Relaxed crystal structures

Sm2Te5 (Cmcm), relaxed in r2SCAN+rVV10:
{"group": "Cmcm", "cell": {"a": 4.41, "b": 44.126, "c": 4.364}, "sites": [["Sm", "4c", 0, 0.0989, 0.25], ["Sm", "4c", 0, 0.3069, 0.25], ["Te", "4c", 0, 0.1733, 0.25], ["Te", "4c", 0, 0.3793, 0.25], ["Te", "4c", 0, 0.5426, 0.25], ["Te", "4c", 0, 0.7501, 0.25], ["Te", "4c", 0, 0.9576, 0.25]]}

Sr3Ir (P-31m), relaxed in r2SCAN+rVV10:
{"group": "P-31m", "cell": {"a": 7.447, "c": 7.037}, "sites": [["Ir", "2c", "1/3", "2/3", 0], ["Sr", "6k", 0.3484, 0, 0.2297]]}

TaTe2 (C2/m), relaxed in optB86b-vdW:
{"group": "C2/m", "cell": {"a": 14.814, "b": 3.641, "c": 9.428, "beta": 111.27}, "sites": [["Ta", "2a", 0, 0, 0], ["Ta", "4i", 0.3623, 0, 0.7115], ["Te", "4i", 0.0035, 0, 0.3083], ["Te", "4i", 0.296, 0, 0.3804], ["Te", "4i", 0.3507, 0, 0.9882]]}

Ba2Pt (R-3m), relaxed in r2SCAN+rVV10:
{"group": "R-3m", "cell": {"a": 4.553, "c": 22.26}, "sites": [["Ba", "6c", 0, 0, 0.2583], ["Pt", "3a", 0, 0, 0]]}
